Relaxed structures: F-43m TaRuSb(100) on P-3m1 Mg3Sb2(10-11)

6 cells of TaRuSb(100) on 3 of Mg3Sb2(10-11), with [011] along [2-1-1-3]; the film is strained by +2.5% and −3.1% in the plane and +0.5% along its normal. The learned potential PET-MAD placed the film on the substrate, for up to three pairs of terminations. DFT then relaxed up to 6 Å on each side of the interface, with the rest of the substrate held and the rest of the film rigid, and the same atoms of each slab alone.

The interface (63 Mg, 48 Ru, 90 Sb and 48 Ta atoms), relaxed in r2SCAN+rVV10:
249
Lattice="2.2795 8.2143 0 -13.6772 0 0 0 0 61.44" pbc="T T F"
Mg -9.121 1.534 6.812
Mg -4.562 1.534 6.812
Mg -0.003 1.534 6.812
Sb -11.401 3.074 7.182
Sb -6.842 3.074 7.182
Sb -2.283 3.074 7.182
Sb -11.401 7.112 7.824
Sb -6.842 7.112 7.824
Sb -2.283 7.112 7.824
Mg -9.119 5.121 7.867
Mg -4.56 5.121 7.867
Mg -0.001 5.121 7.867
Mg -11.402 0.375 8.662
Mg -6.842 0.375 8.662
Mg -2.283 0.375 8.662
Mg -11.396 3.335 10.013
Mg -6.837 3.335 10.013
Mg -2.277 3.335 10.013
Sb -9.12 4.881 10.739
Sb -4.561 4.881 10.739
Sb -0.001 4.881 10.739
Mg -11.394 6.996 10.946
Mg -6.835 6.996 10.946
Mg -2.276 6.996 10.946
Sb -11.398 0.794 11.445
Sb -6.839 0.794 11.445
Sb -2.28 0.794 11.445
Mg -9.118 2.308 12.116
Mg -4.559 2.308 12.116
Mg 0 2.308 12.116
Mg -9.118 5.255 13.502
Mg -4.559 5.255 13.502
Mg 0 5.255 13.502
Sb -11.398 6.769 14.173
Sb -6.839 6.769 14.173
Sb -2.28 6.769 14.173
Mg -11.398 0.623 14.54
Mg -6.839 0.623 14.54
Mg -2.28 0.623 14.54
Sb -9.118 2.692 14.907
Sb -4.559 2.692 14.907
Sb 0 2.692 14.907
Mg -11.398 4.206 15.578
Mg -6.839 4.206 15.578
Mg -2.28 4.206 15.578
Mg -11.398 7.153 16.964
Mg -6.839 7.153 16.964
Mg -2.28 7.153 16.964
Sb -11.398 0.453 17.635
Sb -6.839 0.453 17.635
Sb -2.28 0.453 17.635
Mg -9.118 2.521 18.002
Mg -4.559 2.521 18.002
Mg 0 2.521 18.002
Sb -11.398 4.589 18.369
Sb -6.839 4.589 18.369
Sb -2.28 4.589 18.369
Mg -9.118 6.104 19.04
Mg -4.559 6.104 19.04
Mg 0 6.104 19.04
Mg -11.398 0.836 20.427
Mg -6.839 0.836 20.427
Mg -2.28 0.836 20.427
Sb -9.118 2.35 21.097
Sb -4.559 2.35 21.097
Sb 0 2.35 21.097
Mg -11.398 4.419 21.465
Mg -6.839 4.419 21.465
Mg -2.28 4.419 21.465
Sb -9.118 6.487 21.831
Sb -4.559 6.487 21.831
Sb 0 6.487 21.831
Mg -11.398 8.002 22.502
Mg -6.839 8.002 22.502
Mg -2.28 8.002 22.502
Mg -9.118 2.734 23.889
Mg -4.559 2.734 23.889
Mg 0 2.734 23.889
Sb -11.434 4.191 24.494
Mg -4.779 6.283 24.61
Mg 0.011 6.324 24.67
Sb -6.791 4.175 24.823
Sb -2.335 4.227 24.798
Mg -8.981 6.251 24.974
Sb -0.124 0.044 25.242
Sb -8.931 0.172 25.23
Sb -4.502 0.181 25.34
Mg -11.433 1.369 25.624
Mg -2.205 1.698 26.204
Mg -6.817 1.705 26.365
Mg -2.558 6.078 26.924
Mg -11.527 5.14 27.223
Mg -6.327 5.06 27.647
Sb -8.997 6.149 27.879
Sb -10.648 2.426 27.968
Sb -0.434 5.625 28.73
Mg -4.24 0.188 28.893
Sb -1.518 1.405 28.942
Sb -4.559 6.946 28.887
Sb -5.893 2.51 28.973
Mg -7.181 8.142 28.998
Mg -2.985 3.869 29.084
Mg -12.554 0.093 29.229
Mg 0.634 3.141 29.223
Mg -8.566 3.706 29.377
Ru -5.21 4.74 30.523
Ru -10.609 1.998 30.573
Ru 0.037 7.539 30.583
Sb -8.372 1.27 31.808
Sb -7.464 5.449 31.762
Sb -11.391 6.813 31.786
Sb -4.428 0.011 31.869
Ta -1.655 1.377 31.914
Ta -5.845 2.693 31.871
Sb -3.059 4.068 31.902
Ta -0.498 5.478 31.88
Ta -4.675 6.789 31.877
Sb -12.749 2.761 31.959
Ta -9.971 4.018 32.038
Ta -8.889 8.203 32.007
Ru -6.776 7.465 33.447
Ru -13.233 0.671 33.5
Ru -3.732 2.029 33.458
Ru -7.929 3.371 33.475
Ru -12.085 4.81 33.473
Ru -2.59 6.142 33.472
Ta -8.476 1.317 34.98
Sb -1.655 1.351 34.976
Ta -12.667 2.735 35.011
Sb -5.819 2.71 34.963
Sb -10.005 4.087 35.005
Ta -3.159 4.083 34.997
Ta -7.347 5.435 34.979
Sb -0.505 5.46 34.966
Ta -11.515 6.836 34.991
Sb -4.686 6.816 34.963
Sb -8.851 8.183 34.995
Ta -2.03 8.194 34.992
Ru -6.393 0.66 36.542
Ru -10.572 2.029 36.542
Ru -1.074 3.398 36.542
Ru -5.253 4.767 36.542
Ru -9.432 6.136 36.542
Ru 0.066 7.505 36.542
Sb -8.483 1.345 38.053
Ta -1.643 1.344 38.082
Sb -12.662 2.714 38.053
Ta -5.822 2.713 38.082
Ta -10.002 4.082 38.082
Sb -3.164 4.083 38.053
Sb -7.344 5.452 38.053
Ta -0.504 5.451 38.082
Sb -11.523 6.821 38.053
Ta -4.683 6.82 38.082
Ta -8.862 8.189 38.082
Sb -2.025 8.19 38.053
Ru -13.231 0.66 39.627
Ru -3.733 2.029 39.627
Ru -7.912 3.398 39.627
Ru -12.091 4.767 39.627
Ru -2.593 6.136 39.627
Ru -6.773 7.505 39.627
Sb -1.645 1.345 41.138
Sb -5.824 2.714 41.138
Sb -10.003 4.083 41.138
Sb -0.505 5.452 41.138
Sb -4.684 6.821 41.138
Sb -8.863 8.19 41.138
Ta -8.482 1.344 41.166
Ta -12.661 2.713 41.166
Ta -3.163 4.082 41.166
Ta -7.342 5.451 41.166
Ta -11.521 6.82 41.166
Ta -2.023 8.189 41.166
Ru -6.393 0.66 42.711
Ru -10.572 2.029 42.711
Ru -1.074 3.398 42.711
Ru -5.253 4.767 42.711
Ru -9.432 6.136 42.711
Ru 0.066 7.505 42.711
Sb -8.483 1.345 44.222
Sb -12.662 2.714 44.222
Sb -3.164 4.083 44.222
Sb -7.344 5.452 44.222
Sb -11.523 6.821 44.222
Sb -2.025 8.19 44.222
Ta -1.643 1.344 44.251
Ta -5.822 2.713 44.251
Ta -10.002 4.082 44.251
Ta -0.504 5.451 44.251
Ta -4.683 6.82 44.251
Ta -8.862 8.189 44.251
Ru -13.231 0.66 45.796
Ru -3.733 2.029 45.796
Ru -7.912 3.398 45.796
Ru -12.091 4.767 45.796
Ru -2.593 6.136 45.796
Ru -6.773 7.505 45.796
Ta -8.482 1.344 47.336
Sb -1.645 1.345 47.307
Ta -12.661 2.713 47.336
Sb -5.824 2.714 47.307
Sb -10.003 4.083 47.307
Ta -3.163 4.082 47.336
Ta -7.342 5.451 47.336
Sb -0.505 5.452 47.307
Ta -11.521 6.82 47.336
Sb -4.684 6.821 47.307
Sb -8.863 8.19 47.307
Ta -2.023 8.189 47.336
Ru -6.393 0.66 48.881
Ru -10.572 2.029 48.881
Ru -1.074 3.398 48.881
Ru -5.253 4.767 48.881
Ru -9.432 6.136 48.881
Ru 0.066 7.505 48.881
Sb -8.478 1.354 50.343
Sb -12.668 2.706 50.344
Sb -3.159 4.092 50.343
Sb -7.349 5.445 50.344
Sb -11.517 6.83 50.343
Sb -2.03 8.183 50.344
Ta -1.646 1.335 50.434
Ta -5.821 2.728 50.433
Ta -10.005 4.073 50.434
Ta -0.502 5.466 50.433
Ta -4.686 6.811 50.434
Ta -8.86 8.204 50.433
Ru -13.232 0.662 51.945
Ru -3.734 2.029 51.904
Ru -7.913 3.4 51.945
Ru -12.092 4.767 51.904
Ru -2.594 6.138 51.945
Ru -6.773 7.505 51.904
Ta -4.462 0.047 53.353
Ta -8.33 1.28 53.353
Ta -12.82 2.785 53.353
Ta -3.011 4.018 53.353
Ta -7.502 5.523 53.353
Ta -11.369 6.756 53.353
Sb -11.059 0.245 53.653
Sb -1.731 1.073 53.656
Sb -5.741 2.983 53.653
Sb -10.089 3.811 53.656
Sb -0.422 5.721 53.653
Sb -4.77 6.549 53.656
Ru -6.395 0.659 54.703
Ru -1.076 3.397 54.703
Ru -9.435 6.135 54.703

The strained slab of F-43m TaRuSb(100) alone (48 Ru, 48 Sb and 48 Ta atoms), relaxed in r2SCAN+rVV10:
144
Lattice="2.2795 8.2143 0 -13.6772 0 0 0 0 38.4" pbc="T T F"
Ru -10.584 2.018 7.192
Ru -5.265 4.756 7.192
Ru 0.055 7.495 7.193
Sb -4.56 0.023 8.2
Sb -8.249 1.275 8.2
Sb 0.76 2.762 8.2
Sb -2.93 4.013 8.201
Sb -7.599 5.498 8.199
Sb -11.288 6.752 8.2
Ta -11.138 0.104 8.542
Ta -1.672 1.194 8.542
Ta -5.819 2.841 8.542
Ta -10.029 3.931 8.543
Ta -0.499 5.579 8.541
Ta -4.711 6.669 8.542
Ru -13.243 0.65 9.999
Ru -3.746 2.017 9.967
Ru -7.925 3.386 10
Ru -12.103 4.756 9.967
Ru -2.605 6.124 9.999
Ru -6.785 7.493 9.967
Ta -8.488 1.325 11.47
Sb -1.662 1.338 11.498
Ta -12.68 2.709 11.471
Sb -5.829 2.696 11.498
Sb -10.02 4.076 11.498
Ta -3.169 4.063 11.471
Ta -7.361 5.447 11.47
Sb -0.51 5.434 11.498
Ta -11.527 6.802 11.47
Sb -4.701 6.814 11.498
Sb -8.868 8.172 11.498
Ta -2.042 8.185 11.47
Ru -6.404 0.648 13.039
Ru -10.584 2.017 13.039
Ru -1.085 3.386 13.039
Ru -5.265 4.755 13.039
Ru -9.444 6.124 13.039
Ru 0.054 7.493 13.039
Sb -8.495 1.333 14.55
Sb -12.674 2.701 14.55
Sb -3.176 4.071 14.55
Sb -7.355 5.44 14.55
Sb -11.534 6.809 14.55
Sb -2.036 8.178 14.55
Ta -1.655 1.331 14.579
Ta -5.834 2.7 14.579
Ta -10.013 4.069 14.579
Ta -0.515 5.438 14.579
Ta -4.694 6.807 14.579
Ta -8.874 8.176 14.579
Ru -13.243 0.648 16.124
Ru -3.745 2.017 16.124
Ru -7.924 3.386 16.124
Ru -12.103 4.755 16.124
Ru -2.605 6.124 16.124
Ru -6.784 7.493 16.124
Sb -1.656 1.333 17.634
Sb -5.836 2.701 17.634
Sb -10.015 4.071 17.634
Sb -0.517 5.44 17.634
Sb -4.696 6.809 17.634
Sb -8.875 8.178 17.634
Ta -8.494 1.331 17.663
Ta -12.673 2.7 17.663
Ta -3.175 4.069 17.663
Ta -7.354 5.438 17.663
Ta -11.533 6.807 17.663
Ta -2.035 8.176 17.663
Ru -6.404 0.648 19.208
Ru -10.584 2.017 19.208
Ru -1.085 3.386 19.208
Ru -5.265 4.755 19.208
Ru -9.444 6.124 19.208
Ru 0.054 7.493 19.208
Sb -8.495 1.333 20.719
Ta -1.655 1.331 20.748
Sb -12.674 2.701 20.719
Ta -5.834 2.7 20.748
Ta -10.013 4.069 20.748
Sb -3.176 4.071 20.719
Sb -7.355 5.44 20.719
Ta -0.515 5.438 20.748
Sb -11.534 6.809 20.719
Ta -4.694 6.807 20.748
Ta -8.874 8.176 20.748
Sb -2.036 8.178 20.719
Ru -13.243 0.648 22.293
Ru -3.745 2.017 22.293
Ru -7.924 3.386 22.293
Ru -12.103 4.755 22.293
Ru -2.605 6.124 22.293
Ru -6.784 7.493 22.293
Ta -8.494 1.331 23.833
Sb -1.656 1.333 23.804
Ta -12.673 2.7 23.833
Sb -5.836 2.701 23.804
Sb -10.015 4.071 23.804
Ta -3.175 4.069 23.833
Ta -7.354 5.438 23.833
Sb -0.517 5.44 23.804
Ta -11.533 6.807 23.833
Sb -4.696 6.809 23.804
Sb -8.875 8.178 23.804
Ta -2.035 8.176 23.833
Ru -6.404 0.648 25.378
Ru -10.584 2.017 25.378
Ru -1.085 3.386 25.378
Ru -5.265 4.755 25.378
Ru -9.444 6.124 25.378
Ru 0.054 7.493 25.378
Sb -8.489 1.341 26.84
Sb -12.68 2.694 26.841
Sb -3.17 4.079 26.84
Sb -7.361 5.432 26.841
Sb -11.529 6.817 26.84
Sb -2.042 8.17 26.841
Ta -1.658 1.322 26.931
Ta -5.833 2.715 26.93
Ta -10.016 4.06 26.931
Ta -0.514 5.454 26.93
Ta -4.697 6.798 26.931
Ta -8.872 8.192 26.93
Ru -13.244 0.649 28.442
Ru -3.745 2.017 28.401
Ru -7.925 3.387 28.442
Ru -12.103 4.755 28.401
Ru -2.606 6.125 28.442
Ru -6.785 7.493 28.401
Ta -4.474 0.034 29.85
Ta -8.342 1.267 29.85
Ta -12.832 2.772 29.85
Ta -3.023 4.005 29.85
Ta -7.513 5.51 29.85
Ta -11.381 6.743 29.85
Sb -11.071 0.232 30.15
Sb -1.743 1.06 30.153
Sb -5.752 2.97 30.15
Sb -10.101 3.798 30.153
Sb -0.433 5.708 30.15
Sb -4.782 6.536 30.153
Ru -6.407 0.646 31.201
Ru -1.088 3.384 31.201
Ru -9.446 6.122 31.201
